Relaxed structures: Pm-3m LaPd3(111) on Fm-3m Au(111)

1 cell of LaPd3(111) on 4 of Au(111), with [1-10] along [10-1]; the film is strained by −1.7% and −1.7% in the plane and +1.8% along its normal. The learned potential PET-MAD placed the film on the substrate, for up to three pairs of terminations. DFT then relaxed up to 6 Å on each side of the interface, with the rest of the substrate held and the rest of the film rigid, and the same atoms of each slab alone.

The interface (20 Au, 5 La and 15 Pd atoms), relaxed in r2SCAN+rVV10:
40
Lattice="5.8147 0 0 -2.9074 5.0357 0 0 0 35.84" pbc="T T F"
Au 0.001 1.676 6.925
Au 2.909 1.676 6.925
Au -1.452 4.194 6.925
Au 1.455 4.194 6.925
Au 1.454 2.514 9.353
Au 4.361 2.514 9.353
Au 0 5.032 9.353
Au 2.908 5.032 9.353
Au 1.454 0.839 11.724
Au 4.361 0.839 11.724
Au 0 3.357 11.724
Au 2.907 3.357 11.724
Au -1.445 4.193 14.026
Au 0.011 1.677 14.101
Au 2.916 1.675 14.101
Au 1.462 4.19 14.101
Au -1.441 2.542 16.466
Au 1.466 2.513 16.518
Au -2.868 5.015 16.474
Au -0.014 5.015 16.465
Pd 1.46 0.864 18.862
Pd 0.029 3.34 18.863
Pd 2.89 3.34 18.862
La 4.366 0.836 19.015
La -1.444 4.191 21.327
Pd 0.022 1.68 21.36
Pd 2.9 1.683 21.361
Pd 1.463 4.176 21.36
Pd -1.446 2.511 23.794
La 1.461 2.513 23.795
Pd -2.899 5.031 23.796
Pd 0.009 5.031 23.795
La 4.371 0.837 26.223
Pd 1.462 0.808 26.256
Pd -0.019 3.369 26.258
Pd 2.945 3.374 26.257
Pd 0.021 1.687 28.591
Pd 2.9 1.687 28.587
Pd 1.464 4.186 28.585
La -1.449 4.202 28.894

The strained slab of Pm-3m LaPd3(111) alone (5 La and 15 Pd atoms), relaxed in r2SCAN+rVV10:
20
Lattice="5.8147 0 0 -2.9074 5.0357 0 0 0 24" pbc="T T F"
La 4.366 0.837 6.896
Pd 1.461 0.857 7.216
Pd 0.032 3.336 7.218
Pd 2.893 3.337 7.216
Pd -0.014 1.657 9.546
Pd 2.933 1.661 9.547
Pd 1.462 4.214 9.546
La -1.444 4.187 9.575
Pd -1.448 2.508 12
La 1.46 2.51 12.001
Pd -2.901 5.027 12.001
Pd 0.007 5.028 12
La 4.37 0.834 14.428
Pd 1.46 0.805 14.461
Pd -0.021 3.366 14.463
Pd 2.944 3.371 14.462
Pd 0.02 1.684 16.797
Pd 2.899 1.683 16.793
Pd 1.462 4.183 16.79
La -1.45 4.199 17.099
